Relaxed surfaces of CaMgC2O6 (R-3)

Miller indices refer to the conventional cell with roughly a = 4.8 Å, c = 16.0 Å. A slab's termination, or an adsorbate's site, needn't be the most stable one. Unless it was free, the lattice is the bulk crystal's, which may come from another functional.

A (10-14) slab (8 C, 4 Ca, 4 Mg and 24 O atoms), relaxed in r2SCAN:
40
Lattice="4.8098 0 0 0 7.6857 0 0 0 25.4301" pbc="T T F"
O 4.373 7.342 7.623
O 0.896 3.618 7.764
C 0.063 0.619 8.267
O 1.358 0.772 8.322
O 3.611 4.212 8.297
Ca 2.431 6.303 8.423
Mg 2.426 2.531 8.534
C 0.087 4.306 8.452
O 4.125 1.444 8.945
O 0.543 5.17 9.311
O 1.916 2.768 10.484
O 3.187 6.631 10.615
Ca 4.777 1.631 11.229
O 1.14 7.255 11.227
C 2.433 3.666 11.252
O 3.71 3.76 11.328
Mg 0.023 5.502 11.266
C 2.415 7.346 11.357
O 1.679 4.423 11.958
O 2.923 0.5 12.182
O 4.292 5.842 13.248
O 0.726 1.918 13.472
O 3.504 2.581 14.102
C 4.8 6.681 14.074
Mg 2.382 0.84 14.164
C 4.782 2.675 14.178
Ca 2.438 4.71 14.201
O 1.265 6.772 14.203
O 4.027 7.396 14.815
O 0.489 3.573 14.946
O 1.862 1.172 16.119
O 3.09 4.897 16.485
Mg 4.789 3.811 16.896
Ca 4.784 0.038 17.007
C 2.318 2.035 16.978
O 3.603 2.129 17.133
O 1.047 5.569 17.108
C 2.341 5.722 17.164
O 1.509 2.723 17.666
O 2.841 6.685 17.807

A (01-12) slab (6 C, 3 Ca, 3 Mg and 18 O atoms), relaxed in r2SCAN:
30
Lattice="4.8098 0 0 0 5.9946 0 0 0 25.9863" pbc="T T F"
O 1.051 5.354 7.847
C 4.635 5.263 8.122
O 3.853 0.303 8.201
O 4.075 4.127 8.431
Ca 4.756 2.115 9.28
Mg 2.441 5.11 9.27
O 1.873 3.238 10.084
O 0.916 0.182 10.397
O 3.613 5.708 10.979
C 2.404 2.777 11.175
C 0.07 5.62 11.186
O 3.684 2.729 11.275
O 1.666 2.333 12.117
O 0.509 5.016 12.233
Ca 2.405 0.206 12.993
Mg 0 3.203 12.993
O 4.301 1.391 13.753
O 3.143 4.074 13.869
O 1.126 3.678 14.712
C 4.74 0.787 14.8
C 2.406 3.629 14.812
O 1.197 0.699 15.007
O 3.893 0.23 15.589
O 2.937 3.169 15.902
Mg 2.369 1.296 16.716
Ca 0.054 4.292 16.706
O 0.735 2.279 17.555
O 0.957 0.109 17.785
C 0.175 1.144 17.864
O 3.759 1.052 18.139

A (10-17) slab (24 C, 12 Ca, 12 Mg and 72 O atoms), relaxed in r2SCAN:
120
Lattice="9.6196 0 0 -2.4049 11.0765 0 0 0 27.0072" pbc="T T F"
O -1.078 8.432 7.602
O 1.128 8.195 7.705
O 5.989 8.465 7.65
C 0.111 8.875 7.935
Ca -2.19 10.363 7.895
O 3.837 8.624 8.247
C 4.991 9.087 8.203
O 4.551 4.228 8.3
O -0.563 4.411 8.534
O 0.123 10.066 8.454
Mg 7.296 7.245 8.662
Mg 2.489 7.259 8.716
O 5.288 10.267 8.693
C 4.914 5.313 8.831
O 1.327 5.536 8.937
O 6.172 5.623 8.883
C 0.026 5.438 8.965
O 4.044 6.083 9.424
O 0.843 0.887 9.454
Ca 7.115 3.515 9.508
O -0.646 6.427 9.487
O 5.766 1.156 9.604
Ca 2.658 3.744 9.668
O 3.586 1.583 9.927
O 8.455 1.665 10.008
C 0.112 1.771 10.049
C 4.833 1.854 10.093
Mg 0.092 10.993 10.327
O 6.654 8.189 10.396
Mg 7.213 0.014 10.486
O 2.067 8.051 10.518
O 0.671 2.754 10.648
O 5.133 2.957 10.715
C 2.495 9.198 10.931
C 7.205 9.243 10.904
O -1.132 9.345 10.855
O 3.751 9.391 11.059
O 1.66 10.099 11.292
O 6.494 10.166 11.43
O 7.916 4.424 11.545
Ca 4.725 7.251 11.469
Ca 0.025 7.372 11.548
O 3.123 4.483 11.789
O 5.922 5.29 12.031
O 1.088 5.316 12.068
C 7.205 5.361 12.061
C 2.358 5.417 12.222
O 1.979 0.679 12.281
O 6.639 0.811 12.355
Mg -0.008 3.565 12.432
Mg 4.805 3.613 12.615
O 7.768 6.392 12.583
O 2.877 6.463 12.748
C 2.409 1.722 12.893
C 7.187 1.822 12.925
O 8.469 1.914 12.968
O 3.672 1.904 13.065
O 1.571 2.556 13.405
O 6.461 2.725 13.482
O 5.564 8.129 13.525
Ca 2.356 10.899 13.471
Ca -2.356 11.031 13.536
O 0.833 8.297 13.602
O -1.267 8.95 13.942
O 3.555 8.94 14.039
C 4.837 9.032 14.082
C -0.004 9.132 14.115
O -0.472 4.391 14.26
O 4.256 4.461 14.424
Mg 7.22 7.24 14.392
Mg 2.413 7.289 14.575
O 5.385 10.043 14.652
O 0.426 10.175 14.726
C 0.047 5.437 14.785
O 1.317 5.538 14.94
C 4.819 5.493 14.946
O 6.103 5.564 14.976
O -0.718 6.371 15.218
Ca 2.38 3.482 15.459
Ca 7.299 3.603 15.538
O 4.108 6.43 15.462
O 5.53 0.687 15.577
O 0.745 0.755 15.715
O 8.274 1.463 15.948
C 4.819 1.611 16.103
C -0.09 1.656 16.076
O 3.537 1.509 16.152
O 6.891 7.896 16.292
O 1.734 8.099 16.36
O 0.338 2.802 16.489
Mg 4.812 10.84 16.521
O 5.37 2.665 16.611
Mg -0.092 10.937 16.68
C 7.192 8.999 16.915
C 2.293 9.083 16.958
O 3.57 9.188 16.999
O -1.181 9.271 17.08
Ca -0.253 7.109 17.339
O 6.258 9.697 17.403
O 3.051 4.427 17.52
Ca 4.91 7.339 17.499
O 7.981 4.77 17.583
O 1.562 9.967 17.553
C 2.379 5.416 18.042
O 5.853 5.23 18.124
O 1.078 5.318 18.07
C 7.111 5.54 18.176
O 6.736 0.587 18.314
Mg -0.084 3.595 18.291
Mg 4.729 3.608 18.345
O 2.968 6.443 18.473
O 2.282 0.788 18.554
O 7.474 6.626 18.707
C 7.034 1.767 18.804
O 8.187 2.23 18.76
Ca 4.595 0.491 19.113
C 2.294 1.979 19.072
O 1.277 2.658 19.302
O 3.483 2.421 19.405
O 6.035 2.389 19.357
